Relaxed structures: amorphous SiO2/HfO2 with an oxide layer of 75% Dy and 25% V

Each slab has the added oxide between SiO2 below and HfO2 above. Learned potentials melted, quenched and relaxed it. DFT then relaxed only its middle, for up to 12 steps.

A slab (Dy6Hf24O110Si24V2), relaxed in r2SCAN:
166
Lattice="10.5 0 0 0 10.5 0 0 0 29" pbc="T T F"
O 3.003 5.303 5.042
O 2.218 7.992 5.075
O 0.328 6.162 5.275
O 0.389 10.054 5.312
O 3.007 0.001 5.604
O 3.948 2.685 5.595
Si 1.937 6.441 5.58
O 8.006 0.011 5.733
O 5.602 4.932 5.822
O 9.13 8.247 5.801
Si 1.809 9.397 5.837
Si 4.059 4.326 5.888
O 8.254 5.712 6.039
Si 9.46 9.825 6.096
Si 9.542 6.713 6.153
Si 3.913 1.186 6.314
O 5.473 0.71 6.47
Si 6.841 5.403 6.819
Si 6.946 0.243 6.976
O 2.064 6.485 7.205
O 3.537 4.511 7.368
O 1.465 8.93 7.4
O 6.519 6.773 7.642
O 9.767 10.467 7.586
O 10.076 6.903 7.679
O 3.166 1.264 7.759
O 6.835 9.361 7.846
O 7.665 1.368 7.927
O 7.048 4.171 7.874
Si 1.074 7.456 8.04
Si 9.141 1.09 8.602
Si 6.793 7.977 8.701
O 3.545 9.107 8.684
O 10.055 2.446 8.838
Si 3.401 4.906 8.91
Si 3.389 0.184 9.002
O 1.942 4.18 9.221
Si 6.452 4.079 9.41
O 3.374 6.459 9.373
O 4.921 4.589 9.495
O 1.09 7.626 9.612
Si 0.553 3.45 9.707
Si 3.938 7.924 9.739
O 5.538 7.927 9.707
O 4.814 0.501 9.758
O 7.983 7.741 9.757
O 2.156 0.436 10.032
O 6.327 2.585 10.022
O 9.074 0.381 10.062
O 10.122 4.699 10.141
O 7.491 4.775 10.49
Si 5.026 1.84 10.638
O 3.554 2.553 10.577
O 0.962 2.58 11.019
Si 2.276 1.66 11.113
Si 8.953 4.946 11.204
O 3.427 8.377 11.204
Si 7.889 7.674 11.395
Dy 0.359 8.178 11.461
Si 9.133 0.159 11.693
O 9.092 6.528 11.669
O 8.645 9.029 11.851
O 5.302 1.738 12.213
O 6.606 7.344 12.227
O 0.172 10.314 12.184
O 9.15 3.894 12.438
O 8.254 1.198 12.462
O 2.672 1.126 12.577
Si 3.333 7.948 12.773
O 4.269 6.674 13.068
O 1.718 7.904 13.053
Dy 7.032 2.934 13.156
O 6.398 5.056 13.515
Si 5.878 6.576 13.546
V 4.056 1.891 13.749
O 3.723 9.144 13.806
O 3.606 3.416 13.958
Si 9.91 3.689 13.986
Dy 1.572 10.255 14.113
O 0.797 3.007 14.293
O 9.815 5.259 14.381
O 5.706 1.85 14.564
O 8.684 2.861 14.746
O 6.052 7.597 14.816
O 3.207 1.11 15.03
O -0.001 0.415 15.522
O 9.208 7.425 15.638
O 7.477 0.086 15.743
Hf 4.036 8.379 15.702
V 9.541 5.848 16.025
O 3.878 6.522 16.037
Hf 8.834 1.367 16.147
Dy 2.357 3.112 16.115
O 2.162 9.302 16.155
Hf 5.501 1.151 16.439
O 8.111 5.09 16.549
O 0.569 4.982 16.618
Dy 7.468 8.584 16.583
O 5.218 9.618 16.712
O 4.384 2.692 16.835
Hf 0.83 10.281 17.401
O 9.63 9.154 17.535
O 6.931 1.857 17.604
O 1.998 1.521 17.692
O 9.828 1.43 17.855
Dy 4.337 5.638 17.929
O 6.253 7.007 17.927
O 9.594 6.467 18.15
O 2.681 4.165 18.208
O 2.477 6.849 18.205
Hf 1.01 5.474 18.544
Hf 7.646 5.467 18.544
O 5.928 4.42 18.867
O 7.668 9.021 19.028
O 1.036 9.235 19.176
O 8.322 3.786 19.291
Hf 9.574 8.172 19.336
Hf 2.464 2.482 19.423
O 4.318 9.224 19.407
Hf 6.335 2.563 19.469
O 0.665 3.792 19.57
Hf 5.978 8.157 19.648
Hf 9.668 2.352 19.652
Hf 2.682 8.136 19.682
O 4.417 1.883 19.88
O 0.931 1.341 20.143
O 4.399 6.705 20.051
O 7.867 6.722 20.097
O 0.796 6.799 20.113
O 7.888 1.405 20.152
O 2.633 2.676 21.735
O 6.13 2.676 21.732
O 9.631 2.678 21.732
O 2.634 7.923 21.719
O 6.137 7.927 21.718
O 9.64 7.924 21.716
O 2.635 0.149 21.923
O 6.134 0.15 21.926
O 9.637 0.15 21.92
O 2.637 5.394 21.918
O 6.135 5.397 21.911
O 9.636 5.396 21.916
Hf 0.885 1.265 22.214
Hf 4.384 1.266 22.219
Hf 7.886 1.266 22.215
Hf 0.887 6.511 22.199
Hf 4.386 6.513 22.197
Hf 7.886 6.514 22.197
Hf 2.636 3.929 23.317
Hf 6.135 3.932 23.312
Hf 9.633 3.93 23.314
Hf 2.635 9.172 23.306
Hf 6.136 9.175 23.308
Hf 9.637 9.173 23.304
O 0.881 2.631 23.689
O 4.386 2.634 23.692
O 7.883 2.636 23.688
O 0.885 5.074 23.732
O 4.387 5.078 23.733
O 7.882 5.08 23.731
O 0.885 7.875 23.674
O 4.389 7.881 23.67
O 7.888 7.881 23.67
O 0.885 10.318 23.736
O 4.382 10.321 23.741
O 7.888 10.322 23.736

A slab (Dy6Hf24O110Si24V2), relaxed in r2SCAN:
166
Lattice="10.5 0 0 0 10.5 0 0 0 29" pbc="T T F"
O 2.867 2.865 5.148
O 5.545 3.432 5.115
O 0.218 3.483 5.11
O 0.972 0.906 5.246
O 7.656 1.917 5.184
O 0.403 8.743 5.303
O 8.999 10.304 5.303
O 10.279 6.094 5.42
O 8.203 4.44 5.519
Si 1.363 2.436 5.637
Si 7.058 3.302 5.731
O 2.228 7.192 5.833
Si 0.024 10.211 5.825
Si 9.795 4.607 5.87
Si 7.805 0.562 6.048
Si 4.264 2.882 5.994
Si 0.621 7.326 6.043
O 6.435 10.212 6.044
O 4.045 9.175 6.293
O 4.459 1.349 6.523
Si 3.308 7.849 6.842
Si 5.028 10.358 6.826
O 4.31 6.599 7.132
O 1.403 2.57 7.258
O 6.815 3.069 7.302
O 4.238 3.925 7.252
O 10.083 4.404 7.482
O 0.079 10.281 7.462
O 8.265 0.832 7.593
O 0.199 7.421 7.628
O 2.075 5.135 7.663
Si 3.682 5.298 7.885
Si 1.043 3.939 8.058
O 2.537 8.238 8.23
O 5.268 10.115 8.405
Si 9.358 0.05 8.514
Si 7.077 3.09 8.894
Si 1.072 7.994 8.892
O 8.607 9.366 9.319
O 8.611 3.314 9.417
O 3.869 5.509 9.483
O 9.941 1.103 9.636
O 0.782 3.508 9.606
O 6.125 4.198 9.649
O 0.684 9.313 9.698
O 6.418 1.879 9.802
O 4.62 8.034 9.919
Si 5.107 9.581 9.914
O 1.088 6.8 10.008
Si 9.886 2.655 10.128
Si 4.297 6.62 10.607
O 6.484 9.698 10.721
O 3.983 10.464 10.661
Si 5.73 3.055 10.794
Si 7.969 9.072 10.813
O 4.111 2.665 11.045
O 7.85 7.452 11.058
O 5.56 6.157 11.475
Si 1.465 6.976 11.584
Dy 0.487 10.245 11.561
O 10.286 2.578 11.667
O 3.068 6.629 11.674
Si 3.862 1.111 11.787
Dy 1.843 3.37 11.755
O 8.82 9.752 12.029
O 2.252 1.226 12.059
O 6.484 3.265 12.16
Si 6.801 6.905 12.204
O 0.772 5.639 12.281
O 1.098 8.342 12.289
O 4.902 1.047 12.97
O 6.432 8.175 13.113
O 7.414 5.787 13.228
O 1.783 3.916 13.805
Si 0.815 5.195 13.877
Dy 6.243 2.378 14.032
Dy 7.745 9.239 14.339
O 9.862 5.232 14.566
Si 6.936 5.8 14.779
O 4.472 3.453 14.92
O 1.54 6.28 14.865
O 5.396 6.165 15.016
O 9.807 8.684 15.047
O 7.471 0.833 15.052
O 7.246 4.346 15.498
Dy 3.506 5.362 15.498
O 4.276 0.904 15.628
O 7.885 6.943 15.556
Hf 10.073 6.772 15.841
V 4.264 2.353 16.275
O 1.695 0.347 16.457
O 2.526 3.476 16.491
O 6.987 9.236 16.598
Hf 0.162 9.654 16.624
O 5.988 2.455 16.78
O 1.064 7.784 16.774
Hf 7.289 0.697 17.065
O 10.372 3.228 17.128
O 9.324 0.449 17.421
Hf 7.432 4.168 17.513
Hf 7.462 7.563 17.623
O 9.026 5.643 17.651
O 3.743 5.718 17.734
V 1.358 3.408 17.756
O 9.324 8.297 17.752
O 6.384 5.846 17.998
O 3.74 2.005 18.051
O 8.052 2.364 18.126
O 3.673 9.154 18.075
Hf 2.552 0.337 18.218
Dy 2.387 7.322 18.401
O 1.222 4.961 18.547
O 0.977 9.69 18.73
O 6.019 0.476 18.859
O 1.212 2.002 18.909
Hf 9.658 1.868 19.193
O 6.162 3.744 19.217
O 6.592 8.28 19.193
Hf 4.849 5.402 19.392
Hf 5.025 2.14 19.606
Hf 10.024 5.607 19.558
Hf 9.926 8.817 19.648
Hf 4.992 9.224 19.595
O 0.76 7.239 19.793
O 9.233 3.76 19.979
O 3.983 7.264 20.026
O 9.041 0.184 20.076
O 3.686 0.372 20.1
O 3.767 3.804 20.067
O 8.766 7.141 20.072
O 4.918 2.009 21.703
O 10.169 2.01 21.705
O 4.92 5.511 21.706
O 10.171 5.511 21.706
O 4.92 9.009 21.706
O 10.17 9.009 21.705
O 2.391 2.008 21.9
O 7.642 2.007 21.899
O 2.391 5.506 21.901
O 7.642 5.507 21.901
O 2.392 9.005 21.901
O 7.641 9.007 21.901
Hf 3.505 0.257 22.188
Hf 8.755 0.257 22.188
Hf 3.505 3.756 22.189
Hf 8.757 3.756 22.189
Hf 3.506 7.256 22.19
Hf 8.756 7.258 22.189
Hf 0.919 2.005 23.289
Hf 6.169 2.005 23.289
Hf 0.919 5.505 23.291
Hf 6.17 5.505 23.291
Hf 0.92 9.004 23.291
Hf 6.169 9.005 23.289
O 2.065 0.255 23.711
O 4.873 0.26 23.662
O 7.315 0.255 23.712
O 10.124 0.259 23.662
O 2.065 3.755 23.715
O 4.874 3.759 23.661
O 7.315 3.755 23.713
O 10.123 3.759 23.663
O 2.064 7.253 23.713
O 4.873 7.259 23.664
O 7.314 7.255 23.713
O 10.123 7.261 23.665

A slab (Dy6Hf24O110Si24V2), relaxed in r2SCAN:
166
Lattice="10.5 0 0 0 10.5 0 0 0 29" pbc="T T F"
O 1.528 5.65 5.104
O 10.086 7.745 5.203
O 4.692 8.739 5.245
O 2.357 2.89 5.305
O 7.409 8.107 5.292
O 2.846 0.21 5.353
O 0.362 1.265 5.379
O 3.949 4.829 5.729
O 2.122 8.178 5.723
Si 0.961 7.053 5.785
O 8.904 10.155 5.773
Si 1.901 1.433 5.867
Si 2.369 4.428 5.859
Si 8.849 8.543 5.924
O 8.444 2.309 6.004
O 6.804 4.389 6.017
Si 3.306 9.261 5.951
Si 5.981 8.136 6.055
Si 9.491 1.085 6.224
Si 5.364 5.053 6.498
O 5.612 6.641 6.538
Si 8.04 3.655 6.828
O 9.398 4.539 7.08
O 1.598 4.3 7.314
O 0.579 6.617 7.302
O 6.166 9.104 7.363
O 1.927 1.31 7.5
O 8.875 8.168 7.498
O 3.611 9.394 7.551
O 9.86 1.13 7.812
Si 0.256 5.11 7.818
O 5.057 4.369 7.929
O 7.438 3.297 8.305
Si 4.966 9.235 8.442
Si 0.757 1.27 8.616
Si 9.138 8.409 9.03
Si 6.063 3.865 9.065
O 5.309 0.003 9.392
O 10.445 5.151 9.407
O 5.063 7.834 9.374
O 1.27 10.432 9.4
O 0.166 8.061 9.452
O 0.494 2.407 9.723
O 8.871 9.881 9.68
O 5.312 2.648 9.787
O 8.128 7.409 9.769
O 6.14 5.247 9.946
Si 1.104 9.104 10.277
Si 5.195 1.19 10.509
Si 5.4 6.63 10.46
O 2.416 8.299 10.73
Si 10.412 5.331 11.011
O 3.987 6.26 11.207
Si 0.05 2.242 11.293
Si 9.242 10.072 11.267
O 3.884 0.955 11.381
Si 8.031 7.385 11.39
O 9.281 1.187 11.471
O 1.336 5.93 11.482
O 6.445 1.31 11.599
O 6.461 7.1 11.637
O 0.259 9.54 11.6
O 10.065 3.824 11.693
O 9.159 6.18 11.694
Si 2.594 6.982 11.701
O 8.353 8.887 12.013
O 1.234 1.733 12.169
O 6.427 3.939 12.777
Si 6.479 2.32 12.875
Dy 2.94 1.156 13.218
O 2.664 7.433 13.23
O 7.856 2.096 13.696
O 5.121 2.024 13.82
Dy 8.696 4.222 13.766
O 2.617 3.333 13.985
O 8.223 6.432 14.136
Dy 4.645 4.452 14.337
O 10.485 2.546 14.363
O 5.391 6.874 14.369
O 0.236 5.209 14.51
V 1.108 3.706 14.795
Si 6.83 6.542 14.985
Dy 3.522 7.7 15.162
O 3.612 10.484 15.167
O 6.633 4.957 15.437
O 6.602 10.372 15.47
Dy 8.635 1.426 15.601
O 3.24 5.622 15.645
O 10.063 9.036 15.743
Hf 5.101 1.237 15.75
Dy 9.711 6.935 15.754
O 8.886 3.677 16.041
O 7.384 7.59 16.125
O 4.448 3.215 16.226
O 6.823 2.185 16.525
O 1.312 3.495 16.496
Hf 6.712 9.221 17.086
O 4.801 8.163 17.214
O 10.077 1.327 17.334
Hf 6.838 4.025 17.293
O 1.906 8.188 17.282
Hf 3.219 4.507 17.416
O 1.116 5.592 17.501
O 8.674 5.729 17.462
Hf 0.024 9.723 17.506
O 1.828 0.207 17.65
O 5.087 0.27 17.697
O 5.177 5.315 17.674
Hf 10.081 4.121 17.764
O 8.352 10.204 17.753
Hf 3.377 9.441 18.023
O 2.88 2.932 18.606
O 8.23 3.282 18.567
O 10.109 7.998 18.591
O 5.563 2.769 18.789
O 6.834 8.049 18.89
Hf 8.821 1.411 19.015
Hf 5.115 6.801 19.001
Hf 1.492 6.881 18.965
Hf 1.58 1.622 19.082
O 3.186 5.604 19.217
Hf 8.479 6.805 19.152
V 5.242 1.28 19.292
O 0.024 2.846 19.291
O 3.373 8.109 19.459
O 10.392 0.165 19.606
O 3.495 0.415 19.604
O 6.806 0.594 19.59
O 6.828 5.567 19.578
O 10.24 5.569 19.586
O 1.589 1.444 21.202
O 5.09 1.442 21.204
O 8.592 1.445 21.203
O 1.592 6.692 21.201
O 5.091 6.693 21.198
O 8.591 6.695 21.201
O 1.595 4.166 21.397
O 5.093 4.166 21.398
O 8.593 4.168 21.396
O 1.597 9.417 21.399
O 5.093 9.416 21.399
O 8.593 9.418 21.398
Hf 3.346 0.031 21.689
Hf 6.843 0.031 21.688
Hf 10.345 0.031 21.686
Hf 3.344 5.281 21.685
Hf 6.843 5.281 21.684
Hf 10.344 5.281 21.683
Hf 1.594 2.694 22.786
Hf 5.093 2.696 22.788
Hf 8.594 2.696 22.786
Hf 1.595 7.944 22.785
Hf 5.093 7.943 22.785
Hf 8.592 7.945 22.785
O 3.341 1.403 23.158
O 6.843 1.403 23.158
O 10.344 1.399 23.158
O 3.344 3.844 23.215
O 6.844 3.843 23.212
O 10.344 3.84 23.209
O 10.342 6.649 23.156
O 3.345 6.652 23.155
O 6.842 6.652 23.155
O 3.344 9.093 23.217
O 6.843 9.092 23.214
O 10.344 9.089 23.209

A slab (Dy6Hf24O110Si24V2), relaxed in r2SCAN:
166
Lattice="10.5 0 0 0 10.5 0 0 0 29" pbc="T T F"
O 2.196 9.582 5.088
O 3.457 1.497 5.228
O 4.907 9.695 5.247
O 2.229 6.995 5.373
O 3.56 4.339 5.471
O 10.252 8.343 5.604
Si 3.481 10.419 5.659
Si 1.383 8.343 5.807
O 7.583 8.795 5.858
Si 2.72 5.62 6.137
Si 3.714 2.834 6.157
Si 6.082 9.27 6.323
O 9.355 0.16 6.443
O 10.402 2.577 6.368
O 1.267 4.969 6.458
Si 9.071 9.065 6.514
O 5.261 2.635 6.678
O 6.335 0.138 7.138
Si 0.986 3.529 7.132
Si 9.438 1.567 7.224
O 5.471 8.047 7.187
O 2.467 2.821 7.254
O 3.37 10.364 7.299
O 7.912 2.169 7.377
O 3.667 6.087 7.383
O 1.453 8.596 7.413
Si 6.341 1.71 7.494
O 9.073 8.654 8.103
Si 4.519 7.212 8.196
Si 2.511 9.425 8.317
O 0.241 3.894 8.505
O 10.253 1.353 8.618
O 9.43 6.233 8.844
O 3.45 8.221 8.907
O 5.903 2.035 9.034
Si 9.098 7.702 9.405
Si 10.498 5.167 9.48
O 5.345 6.641 9.451
O 1.979 10.071 9.695
O 1.428 5.718 9.884
O 8.257 1.981 10.047
Si 9.685 1.293 10.137
O 7.624 7.76 10.081
Si 6.709 1.937 10.438
O 10.143 8.075 10.605
Si 6.24 7.237 10.662
O 9.688 4.582 10.795
O 9.353 10.416 10.904
O 6.256 0.511 11.052
O 0.206 2.147 11.053
Si 2.393 9.611 11.216
O 6.687 3.166 11.492
O 4.396 4.109 11.606
Dy 2.546 5.043 11.563
O 2.6 8.023 11.581
O 5.622 8.435 11.637
O 3.766 10.348 11.635
O 6.334 5.987 11.697
Si 10.097 9.253 11.748
Si 10.295 3.506 11.825
Si 5.345 10.08 12.001
Si 5.862 4.395 12.134
O 1.066 9.893 12.115
O 1.022 4.035 12.681
O 9.099 3.107 12.932
O 3.512 6.248 13.094
O 9.371 8.778 13.093
Si 2.561 7.549 13.155
O 5.707 10.363 13.518
O 6.158 4.674 13.71
O 1.1 7.179 13.673
Dy 5.528 6.99 13.781
O 3.476 8.553 14.078
O 7.409 7.617 14.423
V 9.627 3.13 14.561
Si 8.686 8.585 14.581
O 0.394 1.94 14.778
O 9.717 4.762 15.123
O 8.342 10.059 15.116
O 2.162 5.188 15.408
O 2.406 0.145 15.473
Dy 6.516 0.408 15.456
O 8.322 2.604 15.488
Hf 0.623 6.354 15.455
O 9.582 7.79 15.734
Dy 7.058 4.715 15.821
O 5.256 6.051 15.818
V 3.277 9.173 15.804
Si 1.493 1.455 15.889
O 5.028 9.206 15.929
O 2.084 7.917 16.096
O 2.47 2.678 16.231
O 5.393 3.25 16.189
Hf 3.806 4.648 16.264
O 0.7 1.138 17.295
O 7.527 6.286 17.505
O 7.026 1.1 17.622
O 0.39 6.347 17.59
O 3.57 6.287 17.739
Dy 5.62 7.58 17.685
O 7.439 8.921 17.792
O 3.467 9.06 17.762
Dy 9.067 2.406 17.937
O 7.294 3.75 17.899
O 3.88 1.265 18.003
O 0.424 3.63 17.997
Hf 9.069 7.691 18.003
O 0.31 8.874 18.014
O 3.784 3.806 18.12
Hf 5.562 2.445 18.259
Hf 1.987 7.645 18.257
Hf 2.141 2.46 18.356
Hf 7.276 10.242 19.339
O 9.115 0.844 19.352
Hf 0.289 5.019 19.431
Hf 7.38 5.106 19.411
O 5.622 6.191 19.432
Hf 3.87 10.312 19.438
O 9.119 6.256 19.501
Hf 0.296 10.232 19.464
Hf 3.835 5.221 19.554
O 1.956 0.926 19.65
O 5.636 0.968 19.744
O 1.987 6.229 19.731
O 5.5 8.951 19.709
O 5.589 3.7 19.909
O 9.054 3.717 19.87
O 2.108 8.906 19.909
O 9.021 8.878 19.858
O 2.081 3.713 19.964
O 0.31 10.074 21.54
O 3.807 10.073 21.539
O 7.309 10.074 21.541
O 0.31 4.826 21.558
O 3.809 4.825 21.559
O 7.312 4.827 21.558
O 0.312 2.303 21.749
O 3.814 2.3 21.748
O 7.314 2.302 21.75
O 0.31 7.548 21.741
O 3.812 7.548 21.742
O 7.311 7.547 21.741
Hf 2.063 3.417 22.044
Hf 5.563 3.417 22.045
Hf 9.062 3.418 22.044
Hf 2.061 8.665 22.024
Hf 5.562 8.665 22.024
Hf 9.062 8.664 22.024
Hf 0.312 0.828 23.127
Hf 3.812 0.826 23.127
Hf 7.313 0.828 23.129
Hf 0.311 6.084 23.137
Hf 3.811 6.085 23.138
Hf 7.311 6.084 23.139
O 2.059 4.792 23.513
O 5.561 4.793 23.513
O 9.06 4.792 23.513
O 2.063 10.039 23.492
O 5.56 10.039 23.491
O 9.064 10.037 23.492
O 2.063 1.978 23.564
O 5.564 1.977 23.566
O 9.062 1.977 23.566
O 2.06 7.234 23.558
O 5.561 7.235 23.559
O 9.061 7.234 23.559

A slab (Dy6Hf24O110Si24V2), relaxed in r2SCAN:
166
Lattice="10.5 0 0 0 10.5 0 0 0 29" pbc="T T F"
O 2.8 1.732 5.046
O 3.78 4.45 5.139
O 2.109 9.531 5.278
O 5.702 6.305 5.394
O 2.849 6.98 5.471
Si 3.501 2.99 5.828
Si 4.111 5.93 5.79
O 8.087 7.658 5.864
Si 2.239 0.499 5.976
Si 1.842 8.138 6.12
O 0.204 7.961 6.176
O 4.866 2.257 6.318
O 8.111 5.045 6.267
Si 7.133 6.383 6.266
O 0.777 1.049 6.403
O 9.102 10.183 6.381
Si 9.228 8.556 6.634
O 8.94 2.442 6.691
Si 9.775 1.052 6.991
O 2.535 3.349 7.093
O 3.264 0.193 7.258
Si 8.142 3.76 7.292
O 4.159 5.885 7.414
O 6.579 3.515 7.57
O 2.259 8.384 7.689
Si 5.511 2.351 7.792
O 6.653 6.576 7.808
O 4.837 8.443 7.822
O 8.918 8.432 8.224
Si 3.508 9.333 8.152
Si 5.133 6.892 8.257
O 6.283 1.079 8.438
O 9.939 0.973 8.61
Si 2.794 3.078 8.662
O 8.663 4.085 8.803
O 4.367 2.756 8.861
O 1.897 1.799 9.138
O 2.393 4.286 9.704
Si 8.415 8.662 9.743
O 3.622 9.763 9.701
Si 0.532 1.179 9.761
O 4.804 6.467 9.781
Si 7.037 0.915 9.901
O 8.148 10.258 9.923
O 6.917 8.092 10.23
Si 8.078 3.885 10.305
O 6.609 4.591 10.323
O 7.678 2.288 10.449
O 0.699 10.23 10.464
O 9.484 7.923 10.648
O 5.831 0.402 10.857
O 0.026 2.189 10.938
Si 5.428 5.455 10.906
Si 4.453 10.121 11.033
Si 2.669 4.499 11.317
O 9.057 4.601 11.333
O 4.277 4.521 11.536
Dy 10.293 6.329 11.734
Si 6.298 7.984 11.731
O 4.787 8.706 11.84
O 3.569 0.522 12.031
O 2.048 5.852 11.964
Si 0.569 9.846 12.05
O 2.096 3.213 12.129
O 5.942 6.446 12.097
Si 0.809 2.264 12.361
O 1.433 8.542 12.358
O 9.593 9.747 12.732
O 1.118 0.725 12.785
O 7.229 8.635 12.841
O 9.402 7.155 13.448
Dy 3.017 7.577 13.452
Si 8.727 8.606 13.5
O 10.452 2.898 13.589
V 3.663 0.682 13.792
O 5.251 1.051 14.227
O 2.684 1.84 14.466
O 8.132 1.792 14.457
O 3.212 9.698 14.531
Si 9.662 2.171 14.794
O 4.36 6.638 14.937
Hf 6.368 2.538 15.112
O 8.477 9.042 15.054
O 4.655 3.721 15.188
O 1.48 7.909 15.249
O 7.049 4.543 15.34
O 1.413 5.137 15.392
O 10.417 0.976 15.588
V 0.79 6.554 16.022
O 9.463 3.22 16.074
Dy 2.712 3.373 16.058
Hf 5.284 5.457 16.062
O 9.465 6.537 16.148
Dy 1.655 10.173 16.208
Hf 8.5 4.833 16.715
Hf 8.429 8.319 16.841
O 6.692 2.098 16.917
O 2.845 1.431 17.059
O 6.954 6.798 17.093
Dy 8.67 1.153 17.293
O 3.882 4.735 17.414
O 10.151 9.336 17.445
O 1.115 6.65 17.652
O 7.332 9.835 17.673
O 6.958 4.616 18.128
O 2.914 9.624 18.086
O 9.933 4.743 18.215
O 10.492 1.16 18.568
O 8.718 7.652 18.946
Hf 3.218 1.235 18.967
O 2.153 2.982 19.094
O 3.417 6.675 19.123
O 8.243 2.434 19.25
Hf 6.97 6.434 19.181
O 4.712 2.699 19.327
Hf 3.408 4.666 19.363
Hf 10.42 6.386 19.364
Hf 10.449 9.841 19.422
O 5.773 7.992 19.494
Dy 10.452 3.097 19.591
Hf 6.558 3.342 19.623
Hf 3.085 8.453 19.639
Hf 6.682 9.697 19.554
O 1.088 8.093 19.755
O 4.962 0.111 19.982
O 1.761 0.173 20.14
O 1.421 5.237 20.125
O 5.39 5.195 20.074
O 8.58 10.323 20.105
O 8.54 5.472 20.181
O 3.333 3.999 21.72
O 6.833 3.998 21.722
O 10.332 4 21.724
O 3.333 9.248 21.721
O 6.832 9.248 21.722
O 10.331 9.25 21.72
O 3.333 1.275 21.917
O 6.833 1.276 21.919
O 10.332 1.276 21.918
O 3.333 6.526 21.919
O 6.834 6.525 21.918
O 10.334 6.527 21.915
Hf 1.582 0.163 22.203
Hf 5.083 0.163 22.205
Hf 8.582 0.164 22.205
Hf 1.582 5.413 22.206
Hf 5.083 5.413 22.206
Hf 8.583 5.413 22.206
Hf 3.333 2.749 23.304
Hf 10.333 2.749 23.306
Hf 6.833 2.75 23.306
Hf 3.333 7.999 23.305
Hf 6.834 7.998 23.305
Hf 10.333 7.998 23.304
O 1.582 1.603 23.729
O 5.083 1.603 23.73
O 8.583 1.605 23.731
O 1.586 4.043 23.678
O 5.079 4.044 23.679
O 8.579 4.045 23.68
O 1.582 6.853 23.73
O 5.084 6.853 23.73
O 8.585 6.852 23.731
O 1.581 9.294 23.676
O 5.082 9.293 23.679
O 8.581 9.293 23.678
